Relaxed structures: Im-3m Na(100) on P63/mmc C(0001)

3 cells of Na(100) on 10 of C(0001), with [001] along [1-100]; the film is strained by +1.7% and −2.1% in the plane and +0.5% along its normal. The learned potential PET-MAD placed the film on the substrate, for up to three pairs of terminations. DFT then relaxed up to 6 Å on each side of the interface, with the rest of the substrate held and the rest of the film rigid, and the same atoms of each slab alone.

The interface (C80Na18), relaxed in r2SCAN+rVV10:
98
Lattice="0 4.2539 0 -12.28 0 0 0 0 38.4" pbc="T T F"
C -9.843 1.413 7.55
C -7.387 1.413 7.55
C -4.931 1.413 7.55
C -2.475 1.413 7.55
C -0.019 1.413 7.55
C -11.071 2.122 7.55
C -8.615 2.122 7.55
C -6.159 2.122 7.55
C -3.703 2.122 7.55
C -1.247 2.122 7.55
C -11.071 3.541 7.55
C -8.615 3.541 7.55
C -6.159 3.541 7.55
C -3.703 3.541 7.55
C -1.247 3.541 7.55
C -9.843 4.249 7.55
C -7.387 4.249 7.55
C -4.931 4.249 7.55
C -2.475 4.249 7.55
C -0.019 4.249 7.55
C -11.058 0.707 11.053
C -8.602 0.707 11.053
C -6.146 0.707 11.053
C -3.69 0.707 11.053
C -1.234 0.707 11.053
C -11.058 2.125 11.053
C -8.602 2.125 11.053
C -6.146 2.125 11.053
C -3.69 2.125 11.053
C -1.234 2.125 11.053
C -9.83 2.834 11.053
C -7.374 2.834 11.053
C -4.918 2.834 11.053
C -2.462 2.834 11.053
C -0.006 2.834 11.053
C -9.83 4.252 11.053
C -7.374 4.252 11.053
C -4.918 4.252 11.053
C -2.462 4.252 11.053
C -0.006 4.252 11.053
C -9.823 0.013 14.403
C -7.367 0.012 14.403
C -4.912 0.014 14.406
C -2.456 0.015 14.407
C 0 0.015 14.405
C -9.824 1.431 14.403
C -7.367 1.429 14.402
C -4.911 1.431 14.403
C -2.456 1.432 14.407
C -0.001 1.433 14.403
C -11.052 2.141 14.404
C -8.595 2.139 14.4
C -6.139 2.14 14.404
C -3.684 2.142 14.404
C -1.229 2.142 14.405
C -11.052 3.559 14.403
C -8.595 3.557 14.402
C -6.139 3.557 14.404
C -3.684 3.559 14.406
C -1.228 3.56 14.407
C -12.251 0.078 17.743
C -9.798 0.077 17.74
C -7.34 0.075 17.739
C -4.885 0.077 17.743
C -11.024 0.785 17.741
C -8.568 0.783 17.742
C -6.114 0.783 17.742
C -11.023 2.202 17.743
C -8.569 2.203 17.741
C -6.113 2.201 17.743
C -12.249 2.91 17.743
C -9.798 2.91 17.74
C -7.34 2.908 17.74
C -4.886 2.909 17.743
C -2.427 0.077 17.761
C -3.656 0.785 17.758
C -1.199 0.785 17.757
C -3.655 2.205 17.757
C -1.198 2.204 17.757
C -2.426 2.91 17.761
Na -8.572 3.595 20.259
Na -4.396 3.585 20.357
Na -0.485 3.59 20.351
Na -10.601 1.457 22.727
Na -6.55 1.456 22.733
Na -2.434 1.454 22.802
Na -8.576 3.578 25.192
Na -4.496 3.577 25.191
Na -0.371 3.577 25.192
Na -10.62 1.448 27.437
Na -6.527 1.448 27.437
Na -2.434 1.448 27.437
Na -8.576 3.576 29.505
Na -4.483 3.576 29.505
Na -0.389 3.576 29.505
Na -10.621 1.452 31.671
Na -6.527 1.452 31.671
Na -2.434 1.452 31.671

The strained slab of Im-3m Na(100) alone (Na18), relaxed in r2SCAN+rVV10:
18
Lattice="0 4.2539 0 -12.28 0 0 0 0 24" pbc="T T F"
Na -8.574 3.577 6.449
Na -4.48 3.575 6.447
Na -0.389 3.577 6.448
Na -10.623 1.451 8.722
Na -6.527 1.45 8.723
Na -2.437 1.45 8.724
Na -8.576 3.579 10.959
Na -4.483 3.579 10.962
Na -0.389 3.579 10.961
Na -10.622 1.453 13.04
Na -6.529 1.453 13.04
Na -2.436 1.453 13.04
Na -8.578 3.582 15.108
Na -4.484 3.582 15.108
Na -0.391 3.582 15.108
Na -10.622 1.458 17.274
Na -6.529 1.458 17.274
Na -2.436 1.458 17.274
